Relaxed surfaces of GeO2 (Pbcn)

Miller indices refer to the conventional cell with roughly a = 4.3 Å, b = 5.3 Å, c = 4.8 Å. A slab's termination, or an adsorbate's site, needn't be the most stable one. Unless it was free, the lattice is the bulk crystal's, which may come from another functional.

A (021) slab (16 Ge and 32 O atoms), relaxed in r2SCAN:
48
Lattice="4.3105 0 0 0 10.9272 0 0 0 22.516" pbc="T T F"
O 1.185 1.58 6.85
O 0.533 4.323 6.873
O 0.97 7.044 6.85
O 1.623 9.786 6.873
Ge 2.159 0.363 7.74
Ge 4.307 5.827 7.74
Ge 0.361 2.836 7.798
Ge 1.795 8.3 7.798
O 3.246 1.936 8.442
O 2.993 4.797 8.388
O 3.22 7.4 8.442
O 3.473 10.26 8.388
O 1.298 0.594 9.355
O 1.196 3.256 9.381
O 0.857 6.057 9.355
O 0.959 8.72 9.381
Ge 2.164 4.824 9.945
Ge 4.302 10.288 9.945
Ge 2.261 1.957 10.234
Ge 4.205 7.421 10.234
O 3.234 3.438 10.79
O 3.231 8.902 10.79
O 3.371 0.673 10.914
O 3.095 6.137 10.914
O 1.216 4.79 11.602
O 0.94 10.254 11.602
O 1.079 2.025 11.726
O 1.076 7.489 11.726
Ge 0.106 3.506 12.282
Ge 2.05 8.97 12.282
Ge 0.009 0.64 12.571
Ge 2.147 6.103 12.571
O 3.351 2.207 13.135
O 3.115 7.671 13.135
O 3.453 4.87 13.162
O 3.013 10.334 13.162
O 0.837 0.667 14.128
O 1.09 3.527 14.074
O 1.318 6.131 14.128
O 1.065 8.991 14.074
Ge 2.516 2.627 14.718
Ge 3.95 8.091 14.718
Ge 0.003 5.1 14.776
Ge 2.152 10.564 14.776
O 2.688 1.141 15.643
O 3.778 6.604 15.643
O 3.341 3.883 15.666
O 3.125 9.347 15.666

A (021) slab with OH added as an adsorbate (32 Ge, 1 H and 65 O atoms, net moment 1 μB), relaxed in r2SCAN with the first 48 atoms held:
98
Lattice="8.621 0 0 0 10.9272 0 0 0 22.516" pbc="T T F"
O 1.185 1.58 5.6
O 5.496 1.58 5.6
O 0.533 4.323 5.623
O 4.843 4.323 5.623
O 0.97 7.044 5.6
O 5.28 7.044 5.6
O 1.623 9.786 5.623
O 5.933 9.786 5.623
Ge 2.159 0.363 6.49
Ge 6.469 0.363 6.49
Ge 0.361 2.836 6.548
Ge 4.671 2.836 6.548
Ge 4.307 5.827 6.49
Ge 8.618 5.827 6.49
Ge 1.795 8.3 6.548
Ge 6.105 8.3 6.548
O 2.993 4.797 7.138
O 7.303 4.797 7.138
O 3.473 10.26 7.138
O 7.784 10.26 7.138
O 3.246 1.936 7.192
O 7.556 1.936 7.192
O 3.22 7.4 7.192
O 7.531 7.4 7.192
O 1.298 0.594 8.105
O 5.608 0.594 8.105
O 1.196 3.256 8.131
O 5.506 3.256 8.131
O 0.857 6.057 8.105
O 5.168 6.057 8.105
O 0.959 8.72 8.131
O 5.27 8.72 8.131
Ge 2.164 4.824 8.695
Ge 6.474 4.824 8.695
Ge 4.302 10.288 8.695
Ge 8.612 10.288 8.695
Ge 2.261 1.957 8.984
Ge 6.571 1.957 8.984
Ge 4.205 7.421 8.984
Ge 8.516 7.421 8.984
O 3.234 3.438 9.54
O 7.545 3.438 9.54
O 3.231 8.902 9.54
O 7.542 8.902 9.54
O 3.371 0.673 9.664
O 7.681 0.673 9.664
O 3.095 6.137 9.664
O 7.406 6.137 9.664
O 5.51 4.789 10.348
O 0.954 10.259 10.341
O 1.205 4.798 10.354
O 5.248 10.243 10.371
O 1.074 2.044 10.462
O 5.376 2.019 10.468
O 1.093 7.514 10.468
O 5.39 7.491 10.484
Ge 0.088 3.509 11.016
Ge 4.405 3.493 11.032
Ge 6.39 8.962 11.007
Ge 2.085 9.005 11.06
Ge 0.033 0.643 11.304
Ge 2.131 6.126 11.313
Ge 6.44 6.087 11.321
Ge 4.278 0.616 11.35
O 3.331 2.196 11.889
O 7.656 2.182 11.869
O 7.728 4.831 11.911
O 3.413 4.873 11.916
O 7.426 7.627 11.878
O 3.135 7.661 11.897
O 7.36 10.297 11.903
O 3.026 10.325 11.984
O 0.908 0.721 12.813
O 5.244 0.713 12.847
O 5.376 3.506 12.799
O 1.082 3.558 12.842
O 1.172 6.201 12.825
O 1.083 8.974 12.78
O 5.607 6.112 12.877
O 5.422 8.978 12.887
Ge 6.752 2.502 13.423
Ge 8.417 7.886 13.391
Ge 2.491 2.582 13.471
Ge 8.57 4.989 13.54
Ge 4.291 5.077 13.523
Ge 3.945 8.075 13.491
Ge 6.471 10.476 13.489
Ge 1.995 10.505 13.721
O 7.07 1.013 14.387
O 2.689 1.138 14.433
O 7.581 3.75 14.392
O 3.325 3.854 14.405
O 8.052 6.489 14.428
O 3.748 6.572 14.389
O 7.526 9.213 14.359
O 3.156 9.308 14.438
H 0.12 0.128 15.117
O 0.735 10.291 15.142

A (021) slab with OH added as an adsorbate (32 Ge, 1 H and 65 O atoms, net moment 1 μB), relaxed in r2SCAN with the first 48 atoms held:
98
Lattice="8.621 0 0 0 10.9272 0 0 0 22.516" pbc="T T F"
O 1.185 1.58 5.6
O 5.496 1.58 5.6
O 0.533 4.323 5.623
O 4.843 4.323 5.623
O 0.97 7.044 5.6
O 5.28 7.044 5.6
O 1.623 9.786 5.623
O 5.933 9.786 5.623
Ge 2.159 0.363 6.49
Ge 6.469 0.363 6.49
Ge 0.361 2.836 6.548
Ge 4.671 2.836 6.548
Ge 4.307 5.827 6.49
Ge 8.618 5.827 6.49
Ge 1.795 8.3 6.548
Ge 6.105 8.3 6.548
O 2.993 4.797 7.138
O 7.303 4.797 7.138
O 3.473 10.26 7.138
O 7.784 10.26 7.138
O 3.246 1.936 7.192
O 7.556 1.936 7.192
O 3.22 7.4 7.192
O 7.531 7.4 7.192
O 1.298 0.594 8.105
O 5.608 0.594 8.105
O 1.196 3.256 8.131
O 5.506 3.256 8.131
O 0.857 6.057 8.105
O 5.168 6.057 8.105
O 0.959 8.72 8.131
O 5.27 8.72 8.131
Ge 2.164 4.824 8.695
Ge 6.474 4.824 8.695
Ge 4.302 10.288 8.695
Ge 8.612 10.288 8.695
Ge 2.261 1.957 8.984
Ge 6.571 1.957 8.984
Ge 4.205 7.421 8.984
Ge 8.516 7.421 8.984
O 3.234 3.438 9.54
O 7.545 3.438 9.54
O 3.231 8.902 9.54
O 7.542 8.902 9.54
O 3.371 0.673 9.664
O 7.681 0.673 9.664
O 3.095 6.137 9.664
O 7.406 6.137 9.664
O 5.518 4.801 10.348
O 0.96 10.258 10.346
O 5.373 2.039 10.449
O 1.203 4.789 10.351
O 5.255 10.253 10.366
O 1.072 2.029 10.478
O 1.083 7.501 10.466
O 5.391 7.492 10.484
Ge 4.393 3.526 11.019
Ge 2.069 8.976 11.04
Ge 6.385 8.954 11.003
Ge 0.082 3.509 11.059
Ge 0.017 0.628 11.313
Ge 4.33 0.667 11.305
Ge 2.112 6.114 11.319
Ge 6.488 6.066 11.35
O 7.642 2.135 11.864
O 3.336 2.2 11.887
O 3.397 4.878 11.917
O 7.415 7.638 11.879
O 3.14 7.675 11.892
O 7.351 10.274 11.909
O 3.068 10.353 11.938
O 7.772 4.842 11.966
O 5.356 3.519 12.717
O 5.333 0.762 12.802
O 1.062 3.501 12.804
O 1.1 8.982 12.762
O 0.837 0.651 12.88
O 5.588 6.129 12.873
O 1.225 6.185 12.854
O 5.372 9.029 12.919
Ge 6.543 2.284 13.313
Ge 8.381 7.921 13.417
Ge 2.495 2.624 13.475
Ge 4.283 5.11 13.514
Ge 3.927 8.089 13.496
Ge 2.146 10.557 13.526
Ge 6.565 10.39 13.57
Ge 0.076 4.974 13.678
O 7.247 3.752 14.232
O 7.017 0.972 14.441
O 2.717 1.13 14.377
O 3.406 3.839 14.402
O 8.011 6.508 14.39
O 3.738 6.596 14.405
O 7.593 9.197 14.391
O 3.08 9.333 14.442
O 0.742 4.259 15.208
H 0.418 4.74 15.982

A (021) slab with OH added as an adsorbate (32 Ge, 1 H and 65 O atoms, net moment 1 μB), relaxed in HSE06+D4 with the first 48 atoms held:
98
Lattice="8.621 0 0 0 10.9272 0 0 0 22.516" pbc="T T F"
O 1.185 1.58 5.6
O 5.496 1.58 5.6
O 0.533 4.323 5.623
O 4.843 4.323 5.623
O 0.97 7.044 5.6
O 5.28 7.044 5.6
O 1.623 9.786 5.623
O 5.933 9.786 5.623
Ge 2.159 0.363 6.49
Ge 6.469 0.363 6.49
Ge 0.361 2.836 6.548
Ge 4.671 2.836 6.548
Ge 4.307 5.827 6.49
Ge 8.618 5.827 6.49
Ge 1.795 8.3 6.548
Ge 6.105 8.3 6.548
O 2.993 4.797 7.138
O 7.303 4.797 7.138
O 3.473 10.26 7.138
O 7.784 10.26 7.138
O 3.246 1.936 7.192
O 7.556 1.936 7.192
O 3.22 7.4 7.192
O 7.531 7.4 7.192
O 1.298 0.594 8.105
O 5.608 0.594 8.105
O 1.196 3.256 8.131
O 5.506 3.256 8.131
O 0.857 6.057 8.105
O 5.168 6.057 8.105
O 0.959 8.72 8.131
O 5.27 8.72 8.131
Ge 2.164 4.824 8.695
Ge 6.474 4.824 8.695
Ge 4.302 10.288 8.695
Ge 8.612 10.288 8.695
Ge 2.261 1.957 8.984
Ge 6.571 1.957 8.984
Ge 4.205 7.421 8.984
Ge 8.516 7.421 8.984
O 3.234 3.438 9.54
O 7.545 3.438 9.54
O 3.231 8.902 9.54
O 7.542 8.902 9.54
O 3.371 0.673 9.664
O 7.681 0.673 9.664
O 3.095 6.137 9.664
O 7.406 6.137 9.664
O 1.217 4.794 10.335
O 5.525 4.785 10.335
O 0.941 10.253 10.328
O 1.075 2.035 10.443
O 5.235 10.242 10.354
O 5.38 2.013 10.454
O 1.088 7.502 10.457
O 5.39 7.486 10.466
Ge 0.108 3.507 10.999
Ge 4.423 3.489 11.008
Ge 2.065 8.992 11.032
Ge 6.37 8.963 10.99
Ge 0.021 0.645 11.278
Ge 4.267 0.614 11.326
Ge 2.146 6.115 11.293
Ge 6.452 6.089 11.299
O 7.665 2.201 11.842
O 3.347 2.202 11.857
O 3.448 4.869 11.877
O 7.757 4.851 11.878
O 7.417 7.65 11.855
O 3.123 7.67 11.865
O 2.993 10.326 11.945
O 7.335 10.312 11.871
O 0.872 0.7 12.784
O 5.177 0.681 12.835
O 1.092 3.54 12.784
O 5.396 3.502 12.78
O 1.268 6.147 12.822
O 1.067 8.969 12.763
O 5.412 8.979 12.832
O 5.638 6.095 12.85
Ge 2.507 2.609 13.421
Ge 6.809 2.581 13.396
Ge 8.329 7.998 13.385
Ge 3.939 8.099 13.439
Ge 6.445 10.521 13.442
Ge 4.302 5.096 13.478
Ge 8.616 5.05 13.48
Ge 2.011 10.525 13.643
O 7.044 1.075 14.318
O 3.78 6.598 14.332
O 7.494 9.307 14.337
O 2.661 1.157 14.367
O 7.648 3.817 14.354
O 3.34 3.874 14.352
O 8.083 6.554 14.351
O 3.145 9.329 14.382
H 0.103 0.168 15.082
O 0.72 10.333 15.121

A (021) slab (32 Ge and 64 O atoms), relaxed in HSE06+D4 with the first 48 atoms held:
96
Lattice="8.621 0 0 0 10.9272 0 0 0 22.516" pbc="T T F"
O 1.185 1.58 5.6
O 5.496 1.58 5.6
O 0.533 4.323 5.623
O 4.843 4.323 5.623
O 0.97 7.044 5.6
O 5.28 7.044 5.6
O 1.623 9.786 5.623
O 5.933 9.786 5.623
Ge 2.159 0.363 6.49
Ge 6.469 0.363 6.49
Ge 0.361 2.836 6.548
Ge 4.671 2.836 6.548
Ge 4.307 5.827 6.49
Ge 8.618 5.827 6.49
Ge 1.795 8.3 6.548
Ge 6.105 8.3 6.548
O 2.993 4.797 7.138
O 7.303 4.797 7.138
O 3.473 10.26 7.138
O 7.784 10.26 7.138
O 3.246 1.936 7.192
O 7.556 1.936 7.192
O 3.22 7.4 7.192
O 7.531 7.4 7.192
O 1.298 0.594 8.105
O 5.608 0.594 8.105
O 1.196 3.256 8.131
O 5.506 3.256 8.131
O 0.857 6.057 8.105
O 5.168 6.057 8.105
O 0.959 8.72 8.131
O 5.27 8.72 8.131
Ge 2.164 4.824 8.695
Ge 6.474 4.824 8.695
Ge 4.302 10.288 8.695
Ge 8.612 10.288 8.695
Ge 2.261 1.957 8.984
Ge 6.571 1.957 8.984
Ge 4.205 7.421 8.984
Ge 8.516 7.421 8.984
O 3.234 3.438 9.54
O 7.545 3.438 9.54
O 3.231 8.902 9.54
O 7.542 8.902 9.54
O 3.371 0.673 9.664
O 7.681 0.673 9.664
O 3.095 6.137 9.664
O 7.406 6.137 9.664
O 1.221 4.787 10.335
O 5.532 4.787 10.335
O 0.934 10.251 10.335
O 5.245 10.251 10.335
O 1.08 2.02 10.459
O 5.39 2.02 10.459
O 1.076 7.484 10.459
O 5.386 7.484 10.459
Ge 0.116 3.502 11.01
Ge 4.426 3.502 11.01
Ge 2.039 8.966 11.01
Ge 6.35 8.966 11.01
Ge 0.006 0.638 11.297
Ge 4.317 0.638 11.297
Ge 2.149 6.102 11.297
Ge 6.46 6.102 11.297
O 3.361 2.208 11.856
O 7.672 2.208 11.856
O 3.463 4.87 11.877
O 7.773 4.87 11.877
O 3.105 7.672 11.856
O 7.415 7.672 11.856
O 3.003 10.334 11.877
O 7.313 10.334 11.877
O 0.819 0.643 12.85
O 5.13 0.643 12.85
O 1.095 3.52 12.78
O 5.405 3.52 12.78
O 1.336 6.107 12.85
O 5.646 6.107 12.85
O 1.061 8.983 12.78
O 5.371 8.983 12.78
Ge 2.523 2.641 13.419
Ge 6.833 2.641 13.419
Ge 3.943 8.104 13.419
Ge 8.253 8.104 13.419
Ge 0.003 5.111 13.479
Ge 4.313 5.111 13.479
Ge 2.152 10.574 13.479
Ge 6.463 10.574 13.479
O 2.677 1.154 14.332
O 6.987 1.154 14.332
O 3.789 6.617 14.332
O 8.1 6.617 14.332
O 3.355 3.888 14.361
O 7.666 3.888 14.361
O 3.111 9.352 14.361
O 7.421 9.352 14.361

A (021) slab with OH added as an adsorbate (32 Ge, 1 H and 65 O atoms, net moment 1 μB), relaxed in HSE06+D4 with the first 48 atoms held:
98
Lattice="8.621 0 0 0 10.9272 0 0 0 22.516" pbc="T T F"
O 1.185 1.58 5.6
O 5.496 1.58 5.6
O 0.533 4.323 5.623
O 4.843 4.323 5.623
O 0.97 7.044 5.6
O 5.28 7.044 5.6
O 1.623 9.786 5.623
O 5.933 9.786 5.623
Ge 2.159 0.363 6.49
Ge 6.469 0.363 6.49
Ge 0.361 2.836 6.548
Ge 4.671 2.836 6.548
Ge 4.307 5.827 6.49
Ge 8.618 5.827 6.49
Ge 1.795 8.3 6.548
Ge 6.105 8.3 6.548
O 2.993 4.797 7.138
O 7.303 4.797 7.138
O 3.473 10.26 7.138
O 7.784 10.26 7.138
O 3.246 1.936 7.192
O 7.556 1.936 7.192
O 3.22 7.4 7.192
O 7.531 7.4 7.192
O 1.298 0.594 8.105
O 5.608 0.594 8.105
O 1.196 3.256 8.131
O 5.506 3.256 8.131
O 0.857 6.057 8.105
O 5.168 6.057 8.105
O 0.959 8.72 8.131
O 5.27 8.72 8.131
Ge 2.164 4.824 8.695
Ge 6.474 4.824 8.695
Ge 4.302 10.288 8.695
Ge 8.612 10.288 8.695
Ge 2.261 1.957 8.984
Ge 6.571 1.957 8.984
Ge 4.205 7.421 8.984
Ge 8.516 7.421 8.984
O 3.234 3.438 9.54
O 7.545 3.438 9.54
O 3.231 8.902 9.54
O 7.542 8.902 9.54
O 3.371 0.673 9.664
O 7.681 0.673 9.664
O 3.095 6.137 9.664
O 7.406 6.137 9.664
O 1.209 4.786 10.337
O 5.529 4.802 10.334
O 0.954 10.257 10.332
O 5.37 2.034 10.426
O 1.084 7.498 10.446
O 5.245 10.251 10.351
O 1.07 2.025 10.465
O 5.39 7.489 10.468
Ge 0.088 3.506 11.045
Ge 4.404 3.526 10.998
Ge 2.059 8.974 11.019
Ge 6.373 8.951 10.978
Ge 0.013 0.627 11.292
Ge 4.319 0.671 11.278
Ge 2.121 6.115 11.288
Ge 6.503 6.059 11.335
O 7.648 2.131 11.839
O 3.34 2.204 11.856
O 3.408 4.884 11.883
O 7.405 7.641 11.852
O 3.137 7.687 11.861
O 7.338 10.271 11.877
O 3.057 10.36 11.908
O 7.792 4.841 11.957
O 5.365 3.514 12.654
O 1.097 8.973 12.723
O 5.325 0.758 12.758
O 1.069 3.493 12.77
O 1.257 6.184 12.815
O 0.81 0.626 12.859
O 5.61 6.11 12.85
O 5.364 9.036 12.885
Ge 6.508 2.257 13.246
Ge 2.513 2.651 13.436
Ge 8.371 7.942 13.374
Ge 4.282 5.134 13.47
Ge 3.911 8.116 13.451
Ge 6.558 10.386 13.528
Ge 2.143 10.58 13.484
Ge 0.129 5 13.646
O 7.199 3.729 14.182
O 2.709 1.151 14.318
O 3.449 3.845 14.348
O 8.032 6.523 14.33
O 3.75 6.622 14.346
O 7.578 9.2 14.348
O 6.989 0.968 14.387
O 3.063 9.351 14.393
O 0.789 4.307 15.143
H 0.539 4.83 15.91
